Relaxed crystal structures

CaTe (Fm-3m), relaxed in HSEsol:
{"group": "Fm-3m", "cell": {"a": 6.319}, "sites": [["Ca", "4a", 0, 0, 0], ["Te", "4b", 0.5, 0.5, 0.5]]}
